Relaxed surfaces of La4KBa3V8O24 (P4/mmm)

Miller indices refer to the conventional cell with roughly a = 7.9 Å, c = 7.7 Å. A slab's termination, or an adsorbate's site, needn't be the most stable one. Unless it was free, the lattice is the bulk crystal's, which may come from another functional.

A (001) slab (6 Ba, 2 K, 8 La, 48 O and 16 V atoms), relaxed in r2SCAN with the first 38 atoms held:
80
Lattice="7.7478 0 0 0 7.9456 0 0 0 29.2796" pbc="T T F"
O 1.93 3.973 11.647
O 5.817 3.973 11.647
O 0 1.987 11.654
O 3.874 1.989 11.67
O 0 5.959 11.654
O 3.874 5.957 11.67
V 1.919 1.97 11.781
V 5.829 1.97 11.781
V 1.919 5.975 11.781
V 5.829 5.975 11.781
K 0 0 13.687
Ba 3.874 0 13.687
O 1.931 1.971 13.687
O 5.817 1.971 13.687
Ba 0 3.973 13.687
Ba 3.874 3.973 13.687
O 1.931 5.974 13.687
O 5.817 5.974 13.687
V 1.919 1.97 15.593
V 5.829 1.97 15.593
V 1.919 5.975 15.593
V 5.829 5.975 15.593
O 0 1.987 15.72
O 3.874 1.989 15.704
O 1.93 3.973 15.727
O 5.817 3.973 15.727
O 0 5.959 15.72
O 3.874 5.957 15.704
O 1.953 0 15.778
O 5.795 0 15.778
La 0 0 17.533
La 3.874 0 17.533
O 1.938 2.01 17.533
O 5.81 2.01 17.533
La 0 3.973 17.533
La 3.874 3.973 17.533
O 1.938 5.936 17.533
O 5.81 5.936 17.533
O 0 1.988 7.977
V 1.938 1.986 8.009
O 3.874 1.982 7.972
V 5.81 1.986 8.009
O 0 5.957 7.977
V 1.938 5.96 8.009
O 3.874 5.964 7.972
V 5.81 5.96 8.009
O 1.932 0 8.11
O 5.815 0 8.11
O 1.939 3.973 8.095
O 5.809 3.973 8.095
La 0 3.973 9.747
La 0 0 9.777
La 3.874 0 9.762
La 3.874 3.973 9.768
O 1.94 1.998 9.863
O 5.808 1.998 9.863
O 1.94 5.948 9.863
O 5.808 5.948 9.863
O 1.956 0 11.616
O 5.792 0 11.616
O 1.818 0 19.326
O 5.93 0 19.326
O 3.874 1.821 19.339
O 0 2.191 19.333
O 0 5.755 19.334
O 3.874 6.124 19.339
O 2.088 3.973 19.362
O 5.66 3.973 19.362
V 1.922 1.967 19.472
V 5.826 1.967 19.472
V 1.922 5.979 19.472
V 5.826 5.979 19.472
Ba 3.874 0 21.297
O 1.968 2.013 21.29
O 5.78 2.013 21.29
Ba 0 3.973 21.3
Ba 3.874 3.973 21.296
O 1.968 5.933 21.291
O 5.78 5.933 21.291
K 0 0 21.352

A (101) slab (6 Ba, 2 K, 8 La, 48 O and 16 V atoms, net moment 0.8 μB), relaxed in r2SCAN with the first 32 atoms held:
80
Lattice="7.9456 0 0 0 10.9181 0 0 0 26.7216" pbc="T T F"
O 0 5.27 11.891
O 3.973 5.323 11.911
La 0 2.671 11.999
La 3.973 2.671 11.999
V 1.97 5.426 11.998
V 5.975 5.426 11.998
K 0 8.13 11.999
Ba 3.973 8.13 11.999
V 1.97 10.834 11.999
V 5.975 10.834 11.999
O 3.973 0.019 12.086
O 0 0.072 12.107
O 1.989 3.96 13.297
O 5.957 3.96 13.297
O 2.01 1.297 13.363
O 5.936 1.297 13.363
O 1.971 6.76 13.359
O 5.974 6.76 13.359
O 1.987 9.563 13.442
O 5.959 9.563 13.442
O 0 2.545 14.597
O 3.973 2.565 14.65
Ba 0 5.381 14.728
Ba 3.973 5.381 14.728
V 1.97 8.111 14.703
V 5.975 8.111 14.703
La 0 10.84 14.728
La 3.973 10.84 14.728
V 1.97 2.651 14.753
V 5.975 2.651 14.753
O 3.973 8.197 14.806
O 0 8.218 14.859
O 5.695 8.956 7.928
O 1.998 1.405 8.041
O 5.94 1.469 7.975
O 5.935 4.358 8.237
O 1.96 4.36 8.255
O 3.111 7.816 8.373
O 0.13 7.86 8.861
Ba 4.019 10.894 8.941
Ba 7.914 0.126 9.008
V 1.997 2.709 9.119
V 5.919 2.701 9.104
La 3.96 5.218 9.204
La 7.9 5.141 9.277
V 6.272 8.229 9.284
O 3.975 2.816 9.405
O 7.927 2.773 9.4
V 1.838 8.008 9.411
O 5.843 6.685 10.234
O 1.994 9.436 10.432
O 1.997 6.657 10.505
O 5.933 9.434 10.574
O 1.985 1.246 10.697
O 5.948 1.287 10.66
O 1.982 3.926 10.765
O 5.965 3.996 10.761
O 2.012 9.642 15.898
O 5.952 1.16 15.995
O 5.938 6.693 16.025
O 1.985 1.322 16.23
O 1.969 3.998 16.263
O 2.003 7.027 16.4
O 5.942 9.289 16.448
O 5.952 4.034 16.481
O 3.979 10.745 17.327
O 7.931 10.695 17.325
V 1.965 5.373 17.359
La 3.983 8.155 17.411
La 7.932 8.152 17.416
V 1.976 10.677 17.386
V 5.994 0.07 17.451
Ba 4.037 2.637 17.539
V 5.978 5.641 17.498
K 7.903 2.633 17.6
O 0.058 5.618 17.642
O 3.887 5.542 17.675
O 1.987 9.242 18.479
O 5.942 7.082 18.568
O 5.92 1.07 18.78

A (100) slab (6 Ba, 2 K, 8 La, 48 O and 16 V atoms, net moment 2.2 μB), relaxed in r2SCAN with the first 40 atoms held:
80
Lattice="7.6927 0 0 0 7.9456 0 0 0 29.3768" pbc="T T F"
O 1.755 0 11.776
O 5.938 0 11.776
O 0 2.01 11.791
V 1.941 1.97 11.81
O 3.846 1.971 11.798
V 5.752 1.97 11.81
O 1.807 3.973 11.799
O 5.886 3.973 11.799
O 0 5.936 11.791
V 1.941 5.975 11.81
O 3.846 5.974 11.798
V 5.752 5.975 11.81
La 0 0 13.729
K 3.846 0 13.729
O 1.813 1.987 13.729
O 5.88 1.987 13.729
La 0 3.973 13.729
Ba 3.846 3.973 13.729
O 1.813 5.959 13.729
O 5.88 5.959 13.729
V 1.941 1.97 15.648
V 5.752 1.97 15.648
V 1.941 5.975 15.648
V 5.752 5.975 15.648
O 1.755 0 15.682
O 5.938 0 15.682
O 0 2.01 15.667
O 3.846 1.971 15.66
O 1.807 3.973 15.659
O 5.886 3.973 15.659
O 0 5.936 15.667
O 3.846 5.974 15.66
La 0 0 17.603
Ba 3.846 0 17.603
O 1.83 1.989 17.603
O 5.863 1.989 17.603
La 0 3.973 17.603
Ba 3.846 3.973 17.603
O 1.83 5.957 17.603
O 5.863 5.957 17.603
O 3.846 1.99 7.806
O 0 1.98 7.853
V 1.93 2.005 7.907
V 5.762 2.005 7.907
O 3.846 5.945 7.944
O 1.858 7.812 7.934
O 5.835 7.812 7.934
O 1.85 4.072 7.951
O 5.842 4.072 7.951
O 0 5.951 8.112
V 1.938 5.965 8.066
V 5.755 5.965 8.066
La 0 0.029 9.733
La 0 3.949 9.742
Ba 3.846 0.032 9.814
O 1.812 1.976 9.819
O 5.881 1.976 9.819
Ba 3.846 3.938 9.801
O 1.884 5.958 9.877
O 5.808 5.958 9.877
O 0 2.06 19.473
O 0 5.889 19.464
O 1.721 0.004 19.588
O 5.971 0.004 19.588
V 1.945 1.979 19.616
V 5.748 1.979 19.616
O 1.854 3.97 19.599
O 5.838 3.97 19.599
V 1.938 5.967 19.619
V 5.755 5.967 19.619
O 3.846 1.954 19.671
O 3.846 5.984 19.658
La 0 0.028 21.268
La 0 3.967 21.251
Ba 3.846 3.961 21.518
O 1.653 5.914 21.542
O 6.04 5.914 21.542
O 1.643 2.037 21.562
O 6.049 2.037 21.562
K 3.846 7.938 21.588

A (211) slab (12 Ba, 4 K, 16 La, 96 O and 32 V atoms, net moment 6.5 μB), relaxed in r2SCAN with the first 49 atoms held:
160
Lattice="11.0594 0 0 0.3577 13.4985 0 0 0 28.4812" pbc="T T F"
O 10.196 6.758 12.576
O 4.846 13.489 12.603
O 1.617 0.111 12.66
O 7.152 0.111 12.669
O 9.82 0.171 12.702
O 1.802 6.862 12.668
O 4.469 6.912 12.713
O 7.325 6.853 12.67
V 0.292 1.239 13.437
V 5.774 1.241 13.438
O 8.729 4.539 13.407
O 3.365 11.297 13.413
La 0.358 4.604 13.452
Ba 5.887 4.604 13.452
O 3.046 4.67 13.498
V 0.423 7.97 13.468
V 6.001 7.968 13.466
Ba 0.537 11.354 13.452
La 6.066 11.354 13.452
O 8.768 11.41 13.492
O 7.306 2.297 14.192
O 9.973 2.347 14.237
O 4.449 2.356 14.234
O 1.955 9.038 14.203
O 4.622 9.098 14.235
O 10.158 9.098 14.244
O 1.578 2.451 14.328
O 7.287 9.219 14.301
Ba 3.033 0.118 15.038
O 5.865 0.064 15.001
La 8.563 0.118 15.038
V 3.123 3.484 15.01
V 8.652 3.523 15.037
O 0.524 6.803 14.993
La 3.212 6.867 15.038
K 8.742 6.867 15.038
V 8.832 10.212 15.04
O 0.202 0.172 15.076
O 5.9 6.932 15.084
V 3.301 10.251 15.067
O 4.846 11.284 15.749
O 10.196 4.516 15.775
O 1.802 4.637 15.842
O 7.325 4.636 15.832
O 1.975 11.378 15.843
O 7.51 11.387 15.84
O 4.469 4.696 15.874
O 10.177 11.438 15.885
O 3.378 9.065 16.579
O 3.341 7.068 7.469
O 9.368 0.656 7.711
K 8.607 11.455 8.095
O 6.767 0.176 8.176
Ba 3.032 4.702 8.49
V 8.089 1.062 8.679
O 5.803 4.698 8.767
V 3.116 8.024 8.818
O 0.738 11.425 8.758
La 8.825 4.523 8.907
O 0.182 4.94 8.87
V 8.712 8.227 8.891
O 5.634 11.432 8.855
V 3.033 1.447 8.97
O 7.354 2.651 9.021
La 3.261 11.258 8.956
O 1.755 9.071 9.118
O 7.226 9.068 9.213
O 4.545 2.249 9.269
O 1.604 2.389 9.256
O 10.198 9.038 9.288
O 4.416 9.117 9.513
O 9.852 2.6 9.646
Ba 0.012 0.222 10.031
O 8.728 6.748 10.024
O 3.381 13.417 10.008
V 5.86 3.571 10.092
V 0.43 10.333 10.087
O 3.012 6.85 10.211
V 5.977 10.263 10.198
O 8.33 0.331 10.294
V 0.307 3.544 10.262
Ba 5.886 6.861 10.267
La 6.054 13.459 10.41
La 0.384 6.8 10.46
O 7.365 4.506 10.972
O 1.996 11.168 11.021
O 10.167 11.407 10.97
O 4.489 4.592 11.051
O 1.686 4.702 11.122
O 10.031 4.692 11.141
O 4.587 11.293 11.141
O 7.299 11.423 11.083
O 6.002 2.252 11.602
O 0.533 9.028 11.69
O 5.948 9.132 11.838
V 8.858 12.471 11.834
K 3.052 2.396 11.924
La 8.586 2.357 11.922
O 0.24 2.452 11.898
V 3.151 5.654 11.869
V 8.65 5.73 11.947
Ba 8.75 9.167 11.929
V 3.267 12.497 11.915
La 3.219 9.123 12.041
La 0.324 2.281 16.448
Ba 5.89 2.268 16.61
O 8.701 2.338 16.636
V 6.026 5.731 16.555
V 0.403 5.782 16.615
Ba 0.506 9.062 16.61
La 6.066 9.063 16.56
V 0.65 12.474 16.584
V 6.107 12.449 16.653
O 3.033 2.437 16.801
O 8.647 9.212 16.907
O 9.992 0.173 17.322
O 4.605 6.812 17.343
O 1.929 6.816 17.371
O 7.255 0.008 17.54
O 4.461 0.061 17.543
O 1.544 0.3 17.547
O 10.192 6.877 17.493
O 7.265 6.92 17.586
La 3.209 4.674 18.004
La 8.923 11.473 18.095
Ba 8.719 4.624 18.212
O 6.238 11.07 18.17
O 0.533 4.598 18.313
O 5.843 4.634 18.29
V 3.337 7.96 18.274
O 0.476 11.428 18.297
V 3.143 1.142 18.406
V 8.675 1.203 18.364
K 3.483 11.251 18.446
V 8.786 7.903 18.459
O 4.669 8.829 18.971
O 10.238 2.33 19.098
O 4.567 2.369 19.216
O 7.336 2.358 19.248
O 1.869 9.015 19.205
O 10.165 9.213 19.254
O 1.893 2.516 19.392
O 7.21 8.749 19.494
V 0.458 3.411 19.61
O 3.409 6.493 19.597
V 5.943 3.432 19.685
La 5.84 6.757 19.687
V 0.593 10.188 19.655
La 0.701 13.455 19.665
O 9.391 13.46 19.668
O 2.928 0.143 19.792
O 8.854 6.752 19.755
V 6.444 10.34 19.783
Ba 0.542 6.797 20.032
Ba 6.195 13.493 20.059
O 7.757 11.287 20.256
O 5.219 10.873 20.755
O 6.044 4.584 20.915
O 0.775 11.34 20.878
O 0.274 4.288 21
